Relaxed structures: PtSb on amorphous HfO2

The learned potential PET-MAD made the oxide and the electrode by melting and quenching. DFT then relaxed the atoms toward forces of 0.1 eV/Å.

A periodic stack of oxide and electrode (Hf42O84Pt28Sb27), relaxed in r2SCAN:
181
Lattice="10.5 0 0 0 10.5 0 0 0 27.3943" pbc="T T T"
Hf 5.521 0.139 0.034
O 8.875 2.69 0.034
O 7.44 9.65 0.457
Hf 7.301 6.807 0.663
O 1.331 2.05 0.822
O 0.388 7.611 1.082
O 5.994 5.47 1.314
O 3.728 4.172 1.395
O 0.791 4.557 1.407
O 4.841 9.4 1.405
O 3.603 6.752 1.498
O 2.108 9.863 1.575
O 9.153 0.53 1.814
O 6.269 1.114 1.861
O 8.814 6.196 1.974
Hf 0.195 9.471 2.055
Hf 2.212 3.206 2.286
O 6.841 7.772 2.413
Hf 0.257 6.157 2.456
Hf 3.423 8.602 2.506
Hf 7.303 9.754 2.543
Hf 4.727 5.397 2.926
O 9.086 8.617 3.022
O 3.183 1.66 3.219
O 1.435 7.731 3.366
Hf 5.175 1.529 3.477
Hf 9.426 1.688 3.506
O 0.655 2.875 3.642
O 5.394 3.53 3.557
O 0.369 0.132 3.773
O 2.811 4.758 3.774
Hf 8.145 6.97 3.913
O 4.439 7.264 3.858
O 5.749 10.088 3.905
O 8.272 3.193 4.058
O 6.544 5.697 4.245
O 9.823 5.693 4.247
O 2.907 9.694 4.335
O 8.231 0.217 4.362
Hf 1.894 1.087 4.896
O 7.069 8.087 5.238
Hf 6.599 3.795 5.271
Hf 1.749 8.323 5.335
O 6.028 1.754 5.394
Hf 9.877 3.975 5.449
O 10.16 1.789 5.601
O 10.248 8.268 5.561
Hf 5.162 7.118 5.669
O 2.837 2.591 5.802
Hf 2.844 4.592 5.767
Hf 9.713 10.158 5.828
Hf 6.484 10.085 5.857
O 2.971 6.852 6.034
O 4.921 4.988 6.088
O 1.3 10.201 6.29
O 8.189 4.329 6.381
O 0.972 4.639 6.368
O 5.06 8.89 6.564
O 8.142 10.113 6.971
Sb 6.187 0.665 9.192
Sb 6.667 3.758 9.24
Sb 2.715 1.103 9.551
Sb 9.771 3.968 9.891
Sb 9.906 10.268 9.993
Pt 8.271 1.849 10.345
Sb 6.503 7.582 10.261
Sb 2.477 4.072 10.481
Sb 3.033 7.794 10.503
Pt 4.763 2.48 10.692
Pt 4.504 9.962 10.935
Pt 0.593 1.964 11.127
Pt 7.846 5.431 11.099
Pt 7.357 9.841 11.216
Pt 1.796 9.917 11.427
Sb 10.038 6.67 11.739
Sb 5.484 4.745 11.983
Pt 4.833 7.338 12.376
Pt 9.88 9.139 12.376
Pt 9.121 3.433 12.628
Pt 6.689 1.863 12.663
Pt 2.687 2.642 12.744
Pt 1.093 4.867 12.768
Pt 1.878 7.584 12.876
Pt 7.615 7.57 12.954
Sb 4.323 0.781 13.262
Sb 10.265 1.01 13.486
Sb 7.297 10.065 13.98
Pt 4.833 3.475 14.19
Sb 3.182 5.681 14.402
Sb 8.131 5.075 14.524
Pt 4.881 9.082 14.58
Pt 5.762 6.393 14.844
Pt 1.953 1.21 14.991
Pt 8.237 2.077 14.98
Sb 0.827 3.633 15.138
Sb 2.126 9.034 15.056
Sb 9.011 7.865 15.841
Pt 6.498 4.01 16.313
Pt 3.727 7.412 16.541
Pt 7.956 10.339 16.558
Sb 4.01 3.02 16.663
Pt 9.341 4.31 16.916
Pt 2.294 5.048 16.918
Pt 10.348 1.474 16.963
Pt 0.911 7.652 17.043
Sb 5.394 9.509 17.142
Sb 2.411 0.741 17.612
Sb 7.836 2.245 17.703
Sb 5.874 6.194 17.653
Pt 7.641 8.099 18.052
Sb 10.066 9.629 18.273
Sb 0.914 3.408 18.43
Sb 9.524 6.35 18.585
Sb 2.619 6.79 18.876
O 5.644 1.299 20.089
O 8.729 0.279 20.536
O 6.899 8.56 20.491
Hf 6.857 10.468 21.011
O 3.537 3.965 21.146
O 0.841 5.11 21.056
O 5.173 6.594 21.155
Hf 1.659 3.334 21.505
Hf 10.414 10.397 21.454
Hf 4.921 2.232 21.642
O 7.815 5.604 21.576
O 0.359 1.804 21.721
O 3.01 1.662 21.921
Hf 9.786 5.928 21.89
Hf 6.752 7.324 22.047
O 10.212 8.179 21.969
O 1.861 9.759 21.997
O 5.766 3.998 22.199
O 7.018 1.71 22.333
O 5.137 0.033 22.417
Hf 4.309 5.398 22.403
O 9.51 3.899 22.596
Hf 7.585 3.665 22.844
O 2.598 6.27 23.015
Hf 1.555 7.985 22.966
O 7.373 9.456 22.983
Hf 3.306 0.165 23.227
O 9.864 0.207 23.344
O 1.421 3.418 23.503
O 8.375 7.043 23.571
O 0.254 6.116 23.688
O 5.444 6.965 23.696
O 3.263 8.73 23.829
Hf 10.253 2.246 23.912
O 5.024 1.857 24.059
Hf 9.089 8.89 24.137
Hf 6.685 0.578 24.195
O 3.774 4.305 24.198
O 8.134 2.288 24.453
O 7.447 4.707 24.541
O 0.618 8.645 24.567
Hf 1.871 5.101 24.668
O 2.577 1.057 24.908
Hf 9.138 5.875 25.141
O 10.052 3.948 25.224
Hf 4.553 7.915 25.172
O 8.258 10.226 25.338
Hf 3.903 2.73 25.471
O 5.419 9.787 25.462
O 3.23 6.433 25.832
O 0.166 1.536 25.905
O 9.185 7.741 25.976
Hf 7.356 3.482 26.19
O 2.22 3.712 26.218
O 0.615 5.937 26.223
O 6.785 1.461 26.418
O 5.351 3.874 26.454
Hf 0.788 7.945 26.545
O 2.494 9.054 26.469
O 5.684 7.07 26.722
Hf 1.939 0.453 26.852
O 8.142 5.294 26.891
Hf 8.825 0.631 27.074
O 3.867 1.281 27.123
Hf 0.304 3.466 27.07
O 0.036 9.886 27.322
Hf 4.327 5.567 27.36

A periodic stack of oxide and electrode (Hf42O84Pt28Sb27), relaxed in r2SCAN:
181
Lattice="10.5 0 0 0 10.5 0 0 0 27.1501" pbc="T T T"
O 6.633 8.462 0.031
O 9.184 7.731 0.218
O 4.474 0.977 0.334
Hf 7.414 10.325 0.347
O 7.04 1.751 0.709
O 0.883 5.498 0.83
Hf 2.34 7.213 0.753
O 3.625 8.854 0.905
O 3.683 3.181 1.333
O 9.106 10.103 1.53
O 2.149 0.768 1.624
Hf 5.297 8.014 1.61
O 9.353 2.964 1.69
O 6.702 6.486 1.72
Hf 0.12 1.124 1.841
O 5.954 3.813 1.823
O 3.878 6.375 1.833
O 1.142 8.168 1.956
O 6.346 9.746 2.107
Hf 9.726 8.146 2.244
Hf 3.931 1.324 2.309
Hf 0.04 4.555 2.451
O 9.187 6.137 2.539
Hf 7.405 2.65 2.56
Hf 4.044 4.56 2.726
O 0.787 2.654 3.114
O 2.057 4.942 3.288
O 5.873 1.427 3.433
O 0.308 10.466 3.546
Hf 7.257 6.304 3.653
O 8.218 8.306 3.724
O 3.489 10.396 3.719
O 8.428 1.224 3.786
O 5.655 7.784 3.809
O 3.524 2.69 3.903
O 7.93 4.199 3.874
Hf 7.044 10.172 4.017
O 0.267 7.786 4.211
O 5.368 5.054 4.252
O 0.055 4.781 4.616
Hf 1.836 9.493 4.64
O 2.839 7.655 4.709
Hf 1.702 3.166 4.81
Hf 9.896 0.774 5.236
Hf 1.47 6.193 5.179
O 1.857 1.258 5.412
Hf 4.078 0.981 5.465
O 8.274 6.354 5.471
Hf 4.606 8.202 5.527
O 5.667 10.067 5.454
Hf 8.69 4.312 5.697
Hf 9.463 8.078 5.682
O 8.419 9.95 5.665
O 9.917 2.664 5.918
O 2.668 4.702 5.876
O 0.374 9.644 6.046
Hf 5.004 4.581 6.183
O 3.285 9.691 6.198
O 4.523 2.619 6.432
O 6.924 4.173 6.531
O 4.905 6.611 6.583
O 0.25 6.788 6.591
Sb 2.365 7.63 9.325
Sb 6.394 9.289 9.308
Sb 10.034 9.259 9.34
Sb 7.701 2.44 9.37
Sb 3.297 1.274 9.514
Sb 6.374 5.919 9.489
Sb 3.611 4.847 9.94
Sb 0.023 5.159 10.491
Pt 4.655 7.672 10.533
Pt 5.759 1.066 10.596
Pt 8.38 0.27 10.671
Pt 2.096 9.791 10.729
Pt 8.015 7.684 10.767
Pt 8.036 4.517 10.932
Pt 0.265 7.671 11.34
Pt 3.713 2.8 11.623
Pt 5.287 5.238 12.105
Sb 4.32 9.925 12.144
Sb 0.004 10.49 12.208
Sb 6.441 2.89 12.322
Sb 1.233 3.173 12.327
Pt 9.525 5.705 12.975
Pt 8.35 9.298 13.074
Sb 7.074 6.861 13.232
Pt 2.351 0.876 13.258
Pt 4.511 7.575 13.303
Sb 1.925 7.243 13.379
Sb 3.92 4.225 14.181
Pt 1.34 4.88 14.359
Sb 6.463 10.281 14.653
Pt 6.924 2.401 14.766
Sb 9.199 3.885 14.913
Sb 9.517 8.434 15.21
Pt 3.998 9.48 15.248
Pt 4.088 1.817 15.344
Pt 8.243 6.216 15.619
Sb 1.514 0.268 15.692
Pt 3.767 6.523 15.673
Pt 1.493 8.06 15.873
Pt 9.541 1.565 16.154
Pt 2.74 4.034 16.667
Pt 0.317 5.453 16.837
Pt 7.412 8.706 16.811
Pt 7.228 3.969 16.949
Pt 6.84 1.006 17.072
Sb 5.945 6.399 17.061
Sb 0.68 2.885 17.748
Sb 4.933 9.754 17.68
Sb 4.902 2.787 17.768
Pt 2.813 0.971 17.949
Sb 2.414 6.47 17.983
Pt 10.101 8.089 18.025
Sb 8.97 10.429 18.142
Sb 8.788 5.77 18.399
Sb 1.532 9.508 19.217
O 8.761 2.531 20.514
O 6.86 9.933 20.458
O 1.784 2.437 20.645
Hf 3.574 1.607 20.761
O 5.563 2.153 20.864
O 4.636 7.643 20.937
O 0.436 -0.001 20.981
Hf 7.363 1.191 21.206
O 4.883 4.668 21.19
O 3.719 10.297 21.331
O 2.068 5.879 21.361
O 7.379 6.148 21.428
Hf 0.094 2.071 21.487
O 10.29 4.338 21.533
Hf 8.322 4.434 21.465
Hf 5.398 9.298 21.604
Hf 3.875 6.173 21.951
O 9.64 7.509 21.985
Hf 0.521 6 22.526
O 8.976 0.682 22.565
Hf 5.273 3.443 22.618
Hf 10.355 9.336 22.575
O 3.629 2.236 22.745
O 7.353 3.083 22.661
O 6.28 0.513 22.822
O 1.519 8.045 22.828
Hf 7.874 7.136 23.098
O 6.18 8.36 23.236
O 0.821 2.146 23.352
O 8.799 5.267 23.416
O 3.698 4.602 23.506
O 6.088 5.003 23.861
O 8.824 8.854 23.946
O 1.241 4.88 24.013
O 4.02 7.087 23.964
Hf 2.458 3.1 24.261
Hf 7.489 0.925 24.356
O 0.602 9.956 24.417
Hf 2.271 7.968 24.676
O 8.905 2.446 24.817
Hf 7.705 4.086 24.819
O 0.169 7.07 24.871
O 6.333 2.459 25.102
O 7.281 7.052 25.112
Hf 0.138 1.45 25.24
Hf 4.592 5.429 25.239
Hf 5.558 8.489 25.223
O 3.677 9.319 25.309
O 2.381 1.332 25.357
O 6.37 10.294 25.593
Hf 9.914 8.788 25.719
O 3.89 3.644 25.836
O 8.83 0.101 25.902
O 0.835 3.28 25.874
Hf 0.486 5.23 25.94
O 2.459 6.28 25.999
O 8.936 5.099 26.225
O 6.367 4.679 26.42
O 5.018 6.931 26.543
O 1.456 8.678 26.511
Hf 2.645 0.022 26.826
O 0.534 0.611 27.042
Hf 7.495 6.435 26.976
Hf 5.337 2.877 27.101

A periodic stack of oxide and electrode (Hf42O84Pt28Sb27), relaxed in r2SCAN:
181
Lattice="10.5 0 0 0 10.5 0 0 0 27.154" pbc="T T T"
Hf 2.925 0.452 0.058
O 1.307 1.694 0.204
Hf 1.302 5.435 0.456
O 7.922 3.957 0.571
Hf 6.306 10.464 0.684
O 10.192 6.983 1.037
O 7.611 6.565 1.128
O 4.867 3.679 1.207
O 10.476 4.07 1.213
O 2.23 7.12 1.342
O 7.781 9.053 1.439
O 4.423 1.017 1.525
O 4.789 7.081 1.471
Hf 10.493 1.939 1.637
O 10.152 10.316 1.647
Hf 6.702 2.809 1.674
O 2.316 10.281 1.95
O 7.583 1.002 2.018
O 2.645 4.767 1.989
Hf 8.89 5.233 2.009
Hf 1.01 8.748 1.958
O 5.541 9.464 2.341
Hf 6.512 7.623 2.494
O 1.635 2.252 2.672
Hf 3.625 3.194 2.914
O 8.321 3.464 3.019
Hf 3.448 6.423 3.019
Hf 3.924 10.198 3.213
Hf 8.659 10.225 3.193
O 5.63 2.521 3.442
O 7.424 5.979 3.543
O 2.672 8.459 3.482
O 10.111 5.779 3.565
O 9.982 1.367 3.676
O 10.353 8.608 3.677
O 7.761 8.603 3.949
O 4.458 4.792 3.989
O 5.104 7.36 4.075
O 3.52 1.437 4.184
Hf 1.35 1.707 4.633
O 2.222 3.646 4.657
O 2.205 6.248 4.656
Hf 9 7.135 4.74
O 7.672 0.962 4.782
Hf 8.66 2.744 4.862
O 5.131 10.064 5.103
Hf 5.572 1.657 5.222
Hf 1.686 8.311 5.312
O 1.51 10.332 5.293
Hf 0.6 5.015 5.443
Hf 6.702 5.291 5.363
O 8.833 4.995 5.59
O 0.016 2.934 5.656
O 6.902 3.269 5.73
Hf 5.252 8.124 5.91
Hf 3.544 4.582 6
O 0.103 7.133 5.974
O 7.277 7.131 5.982
O 4.386 2.835 6.328
O 5.057 5.897 6.4
O 3.345 8.195 6.353
O 1.845 4.914 6.959
Sb 6.252 8.767 8.874
Sb 9.234 1.954 9.268
Sb 9.398 9.246 9.255
Sb 7.457 4.36 9.494
Sb 0.011 6.25 9.515
Pt 7.944 6.894 9.534
Sb 3.15 4.211 9.976
Sb 3.495 8.043 9.999
Pt 0.954 2.586 10.424
Sb 5.24 1.343 10.56
Pt 0.943 8.415 10.802
Pt 5.515 3.919 11.14
Pt 7.744 2.296 11.522
Pt 1.196 5.211 11.524
Pt 5.758 9.367 11.497
Sb 1.536 0.365 11.704
Pt 3.938 6.13 11.746
Sb 6.476 6.769 11.738
Sb 8.181 10.214 11.656
Pt 3.257 2.344 12.018
Pt 8.966 5.618 11.954
Sb 10.05 3.223 12.543
Pt 3.16 8.887 12.479
Pt 10.06 9.422 13.259
Pt 4.699 4.18 13.639
Sb 2.402 5.534 13.889
Sb 7.035 2.953 14.039
Pt 7.103 5.621 14.033
Pt 0.979 1.341 14.091
Sb 5.211 9.258 14.133
Sb 9.359 6.982 14.168
Sb 3.507 2.079 14.724
Pt 4.773 6.773 14.736
Sb 1.754 9.182 14.706
Pt 0.443 4.081 14.814
Sb 8.688 10.107 15.374
Pt 7.065 7.957 15.728
Pt 8.621 4.069 16.006
Pt 2.464 7.049 16.107
Pt 4.951 0.455 16.195
Pt 3.63 4.341 16.25
Pt 7.377 1.655 16.368
Pt 10.474 6.038 16.509
Pt 1.585 2.509 16.623
Pt 6.246 5.267 16.641
Pt 0.465 0.005 16.747
Sb 4.793 7.263 17.422
Pt 9.137 8.417 17.396
Sb 9.624 2.264 17.641
Sb 5.424 2.963 17.629
Sb 2.865 0.59 17.804
Sb 6.744 9.784 17.881
Sb 1.756 4.77 18.042
Sb 8.325 5.97 18.053
Sb 1.117 8.19 18.074
O 4.203 4.989 20.694
O 3.887 8.535 20.654
O 0.885 7.31 20.756
O 0.818 0.203 20.93
O 6.509 6.905 20.924
O 1.003 3.568 20.997
O 8.934 8.973 21.323
O 6.11 0.042 21.546
O 6.569 3.509 21.494
Hf 4.429 6.817 21.489
Hf 0.968 5.469 21.576
Hf 0.374 8.936 21.809
Hf 0.423 1.871 21.864
O 8.971 1.947 21.852
Hf 7.483 5.345 21.894
O 9.452 5.546 21.946
Hf 7.151 8.681 21.887
O 3.411 1.628 22.029
Hf 3.938 9.994 22.006
Hf 4.595 3.744 22.219
Hf 7.063 1.668 22.424
O 2.761 6.176 22.558
O 5.16 8.331 22.925
O 2.207 9.402 22.891
O 5.493 5.494 22.983
O 7.666 7.026 23.225
O 5.429 2.34 23.448
O 0.814 4.92 23.543
O 0.194 7.651 23.574
O 1.252 2.266 23.718
O 7.358 9.745 23.682
O 10.288 10.312 23.67
O 7.886 4.609 23.909
O 4.4 0.014 24.008
Hf 3.315 1.734 24.091
O 3.545 3.942 24.13
Hf 9.671 5.925 24.218
O 7.848 1.732 24.32
Hf 2.372 5.731 24.533
Hf 6.54 6.03 24.714
Hf 1.284 9.053 24.834
Hf 5.665 9.236 24.764
Hf 8.822 0.013 24.965
O 2.882 7.722 24.965
O 2.065 0.45 25.249
O 9.71 4.011 25.459
Hf 0.589 2.572 25.587
Hf 7.863 3.178 25.747
O 8.298 6.611 25.688
O 5.446 7.409 25.651
O 6.036 4.362 25.753
O 0.738 6.253 25.77
O 9.952 9.082 25.984
O 3.888 1.969 26.095
O 1.937 3.937 26.239
O 7.258 9.593 26.185
O 9.397 1.592 26.315
Hf 4.237 3.862 26.478
O 3.406 5.747 26.487
O 4.637 9.65 26.69
Hf 3.677 7.72 26.931
O 6.595 1.833 26.992
O 2.01 9.056 26.959
Hf 8.724 7.927 27.13

A periodic stack of oxide and electrode (Hf42O84Pt28Sb27), relaxed in r2SCAN:
181
Lattice="10.5 0 0 0 10.5 0 0 0 27.0999" pbc="T T T"
O 9.685 0.41 0.043
O 9.171 8.387 0.082
Hf 5.661 4.574 0.212
O 4.894 0.602 0.31
Hf 3.244 7.259 0.268
Hf 3.287 2.117 0.481
O 1.348 1.501 0.737
Hf 7.46 7.292 0.728
O 9.177 6.055 1.049
O 9.11 2.972 1.148
O 7.345 10.374 1.099
O 1.482 6.601 1.303
O 4.056 5.799 1.545
O 3.273 9.011 1.461
Hf 7.247 1.96 1.658
O 5.385 3.048 1.674
O 6.822 5.494 1.834
O 5.725 7.907 1.751
O 0.813 9.63 1.786
Hf 5.175 9.916 1.895
O 2.853 3.551 1.983
Hf 9.318 9.718 2.003
O 3.466 1.061 2.413
Hf 8.961 4.617 2.38
O 8.209 8.077 2.55
Hf 2.12 5.362 2.722
O 0.369 4.115 2.93
O 8.813 0.869 2.96
O 5.995 0.999 3.085
O 7.65 3.264 3.145
Hf 5.351 6.15 3.129
Hf 2.279 10.096 3.156
Hf 4.254 2.838 3.424
O 4.413 9.597 3.822
O 3.47 6.458 3.985
O 1.182 1.054 4.11
O 9.829 9.204 4.103
O 5.565 4.386 4.228
O 8.578 5.516 4.244
O 0.927 6.218 4.346
O 2.693 3.996 4.449
Hf 0.864 2.947 4.513
Hf 7.926 7.958 4.499
O 5.988 7.36 4.63
O 2.189 8.928 4.931
Hf 8.997 0.658 4.993
O 9.446 2.698 5.025
O 7.424 9.781 4.993
Hf 5.622 0.437 5.125
O 4.293 1.857 5.13
Hf 7.399 3.655 5.124
Hf 4.149 8.193 5.43
O 7.185 1.728 5.654
Hf 2.271 5.689 5.771
Hf 0.354 8.624 5.783
Hf 9.766 5.585 5.983
O 9.071 7.514 6.041
O 0.824 4.215 6.207
O 10.149 10.318 6.438
O 4.943 9.618 6.45
O 8.187 4.621 6.662
O 3.65 6.765 6.667
O 0.851 6.832 6.793
Sb 9.959 3.024 9.411
Sb 5.509 0.886 9.838
Sb 9.059 10.396 9.839
Sb 6.197 4.293 9.911
Sb 9.338 6.633 9.984
Sb 5.143 7.693 9.979
Sb 2.08 9.949 10.305
Pt 7.788 2.315 10.705
Sb 2.567 3.248 10.658
Pt 6.812 9.413 10.916
Pt 0.668 1.438 11.117
Sb 2.087 6.771 11.053
Pt 0.392 4.748 11.269
Pt 7.051 6.418 11.379
Pt 0.041 8.497 11.39
Pt 5.012 2.712 11.714
Pt 4.208 9.733 11.791
Sb 8.506 4.399 12.178
Pt 9.034 0.429 12.478
Pt 4.356 7.011 12.474
Sb 8.309 8.369 12.896
Pt 1.637 9.987 13.056
Pt 1.637 3.139 13.222
Sb 3.507 1.264 13.409
Sb 7.043 1.757 13.441
Sb 5.222 4.771 13.454
Pt 1.733 5.987 13.551
Pt 6.658 6.979 14.336
Sb 4.949 8.92 14.376
Sb 10.421 1.637 14.615
Pt 9.984 9.468 14.648
Pt 7.582 4.195 14.662
Sb 9.956 5.5 14.895
Pt 5.454 0.868 15.249
Pt 3.929 6.518 15.348
Sb 3.037 3.851 15.4
Sb 1.525 7.958 15.357
Pt 2.814 10.17 15.622
Pt 8.028 1.786 16.095
Pt 8.597 7.474 16.146
Pt 5.502 3.381 16.308
Pt 9.984 3.697 16.811
Pt 6.402 5.881 16.834
Pt 1.719 5.585 16.878
Pt 4.769 8.806 17.138
Sb 9.077 10.106 17.137
Pt 0.788 0.987 17.18
Pt 3.482 1.927 17.245
Sb 5.889 0.721 17.861
Sb 7.581 3.851 17.902
Sb 4.06 6.371 18.011
Sb 10.037 6.306 18.053
Sb 7.012 8.058 18.275
Sb 1.558 3.23 18.432
Sb 2.744 10.155 18.374
O 9.17 1.457 19.804
O 0.092 8.781 20.021
Hf 10.435 0.146 20.522
O 5.736 2.147 20.891
Hf 7.668 2.025 21.045
O 7.957 3.922 21.037
O 1.787 5.985 21.063
Hf 0.112 7.192 21.247
O 3.861 8.143 21.171
O 5.833 5.841 21.372
O 3.43 4.131 21.508
O 8.519 7.463 21.513
O 6.337 9.79 21.502
Hf 3.944 6.228 21.596
O 3.385 0.819 21.769
O 8.96 10.412 21.85
Hf 1.432 4.191 22.079
Hf 7.681 5.612 22.097
O 9.962 5.427 22.207
Hf 4.478 9.667 22.22
O 0.827 0.751 22.268
Hf 4.462 2.566 22.312
Hf 7.624 8.914 22.689
O 0.801 8.071 22.784
O 7.785 1.86 23.058
O 10.484 3.074 23.068
Hf 9.69 1.115 23.517
O 2.645 2.874 23.554
O 3.831 6.587 23.608
O 7.079 7.045 23.558
Hf 2.343 0.799 23.74
O 1.598 5.216 23.746
O 2.909 9.328 23.75
O 5.417 3.551 23.806
O 4.513 0.957 23.867
O 7.959 4.556 23.918
O 5.675 9.063 23.885
Hf 9.905 4.731 24.259
Hf 1.921 7.49 24.278
O 8.696 9.82 24.271
Hf 7.038 2.803 24.745
O 10.278 6.721 24.815
O 0.62 0.629 24.953
Hf 5.665 7.161 24.981
Hf 3.068 4.386 25.129
O 9.162 2.4 25.189
O 6.702 0.831 25.469
Hf 4.867 10.293 25.471
O 2.915 0.537 25.932
O 4.165 8.341 25.937
O 4.484 5.752 26.036
O 2.114 6.082 25.99
Hf 8.087 10.02 26.149
O 1.88 3.259 26.235
O 1.441 8.35 26.214
O 4.362 3.285 26.328
O 10.231 4.62 26.281
O 6.672 8.594 26.259
O 6.858 6.05 26.351
Hf 10.411 2.625 26.782
O 7.004 3.198 26.781
Hf 0.095 6.633 26.779
Hf 1.168 10.263 26.814

A periodic stack of oxide and electrode (Hf42O84Pt28Sb27), relaxed in r2SCAN:
181
Lattice="10.5 0 0 0 10.5 0 0 0 27.5064" pbc="T T T"
Hf 6.001 3.965 0.001
Hf 1.143 1.325 0.287
Hf 10.393 8.52 0.507
O 7.834 5.233 0.622
Hf 7.806 1.14 0.753
O 9.693 1.95 0.822
O 5.78 1.98 0.933
O 1.218 10.002 1.145
O 8.986 9.812 1.214
O 10.379 4.585 1.331
O 1.484 7.592 1.519
O 2.334 5.208 1.597
O 6.81 7.321 1.701
O 3.973 9.574 1.723
O 5.641 4.583 1.923
O 9.553 7.323 1.963
O 6.724 10.2 1.95
O 1.328 2.242 2.151
O 7.806 2.862 2.221
Hf 7.409 5.453 2.624
Hf 0.772 5.982 2.593
Hf 9.839 3.057 2.654
Hf 8.046 8.656 2.724
Hf 2.253 9.046 2.747
O 4.053 1.365 3.025
Hf 5.67 2.812 2.962
Hf 5.253 10.243 3.293
O 9.293 4.951 3.511
O 1.481 0.111 3.823
Hf 2.361 2.199 3.81
O 1.148 4.004 4.008
O 7.789 6.86 4.026
O 1.408 7.535 4.066
O 6.372 1.362 4.244
O 9.379 1.914 4.232
O 4.06 3.496 4.189
O 3.851 9.017 4.199
O 6.81 4.149 4.345
O 9.111 9.464 4.268
O 6.485 8.997 4.383
Hf 10.402 0.362 5.119
Hf 8.663 5.704 5.452
O 1.285 1.952 5.607
Hf 7.622 2.377 5.596
O 5.251 6.174 5.69
O 0.173 5.857 5.799
Hf 4.733 8.048 5.769
Hf 4.706 4.301 5.875
Hf 0.885 3.919 6.034
Hf 7.801 9.154 5.98
Hf 1.121 7.678 6.074
O 9.079 3.789 6.158
O 8.422 0.593 6.321
O 0.353 9.42 6.41
O 2.76 4.372 6.452
O 8.614 7.419 6.491
O 6.053 3.056 6.648
O 2.964 7.839 6.623
O 6.034 8.958 6.922
Sb 0.136 6.437 9.064
Sb 1.376 3.156 9.28
Sb 3.656 6.308 9.273
Pt 9.408 4.09 9.508
Sb 4.996 1.235 9.806
Sb 6.552 8.566 9.775
Pt 8.141 6.606 10.048
Sb 6.764 4.455 10.105
Pt 4.208 3.814 10.207
Sb 9.448 1.433 10.401
Pt 4.171 8.362 10.785
Pt 1.861 5.305 10.891
Sb 1.622 9.211 11.019
Pt 7.121 0.227 11.211
Pt 2.505 1.731 11.163
Pt 10.384 7.3 11.572
Pt 8.266 3.204 11.969
Pt 4.54 0.258 12.29
Pt 0.222 2.063 12.727
Sb 3.162 3.87 12.702
Pt 5.81 4.319 12.732
Sb 10.283 4.774 12.655
Pt 7.863 6.092 12.732
Sb 8.476 8.775 12.653
Sb 5.073 6.974 12.781
Pt 2.4 7.381 12.817
Sb 6.46 1.833 13.281
Sb 2.313 0.571 13.675
Pt 0.38 9.239 13.784
Pt 6.9 7.88 14.679
Sb 5.052 9.768 14.731
Sb 9.509 0.875 14.768
Pt 2.315 2.852 14.971
Sb 1.261 6.836 15.077
Sb 5.166 4.763 15.225
Pt 0.129 4.468 15.276
Sb 8.352 5.626 15.314
Pt 3.967 7.137 15.287
Pt 6.89 0.919 15.73
Pt 9.499 7.979 16.037
Pt 2.63 9.509 15.965
Pt 8.969 2.659 16.639
Pt 0.936 1.18 16.68
Pt 4.637 2.679 16.722
Pt 2.62 5.005 16.726
Sb 7.317 9.055 17.076
Pt 7.01 4.373 17.266
Pt 5.819 6.877 17.424
Sb 0.482 9.246 17.71
Sb 3.274 0.79 17.842
Sb 0.742 3.511 17.83
Sb 3.182 7.509 17.872
Sb 6.782 1.885 18.171
Sb 4.521 4.741 18.55
Sb 8.026 6.238 18.778
O 2.771 2.352 20.645
O 7.423 5.89 20.752
O 5.82 3.112 20.998
O 9.627 4.039 20.992
O 0.643 6.529 21.049
O 9.022 8.685 21.162
O 7.949 1.813 21.439
Hf 7.75 3.898 21.404
O 0.186 0.123 21.549
Hf 3.936 3.573 21.51
O 2.279 9.191 21.535
Hf 0.457 8.373 21.625
O 6.807 9.957 21.553
O 5.426 7.597 21.7
O 4.166 0.255 21.799
Hf 2.037 0.892 21.863
Hf 0.656 4.759 21.928
Hf 5.945 1.209 21.98
Hf 7.402 7.836 22
O 2.747 5.042 22.123
Hf 8.771 0.166 22.281
Hf 4.114 8.807 22.396
O 1.082 2.712 22.689
O 4.396 2.536 23.168
O 8.181 6.5 23.333
O 7.515 3.862 23.357
O 0.267 8.393 23.628
O 8.053 9.164 23.613
O 0.618 5.635 23.74
O 6.816 0.96 23.751
O 2.122 0.607 23.867
O 9.446 1.232 23.893
O 2.925 7.797 23.917
Hf 2.71 5.606 24.124
O 4.756 5.859 24.052
O 5.02 9.177 24.133
Hf 6.742 5.486 24.471
Hf 0.684 2.184 24.622
O 2.504 3.687 24.83
Hf 7.871 2.281 24.949
Hf 1.643 9.368 24.946
Hf 9.868 6.89 25.033
O 6.605 7.511 25.094
Hf 6.77 9.715 25.06
O 9.603 3.322 25.168
Hf 4.199 2.484 25.3
O 5.99 3.471 25.319
Hf 4.524 7.58 25.511
O 5.212 0.789 25.762
O 8.324 5.577 25.766
O 0.667 0.486 25.948
O 2.998 6.233 26.059
O 0.681 8.151 26.135
O 3.246 9.13 26.234
O 7.813 0.546 26.267
O 0.315 5.663 26.42
O 5.685 5.852 26.597
O 8.825 7.993 26.587
O 0.985 3.141 26.809
O 7.76 2.96 26.941
O 5.77 8.829 26.876
O 3.038 1.333 27.018
O 4.018 3.736 27.007
Hf 9.489 4.233 27.043
Hf 2.228 4.756 27.225
Hf 7.178 7.071 27.226
Hf 4.353 10.368 27.366
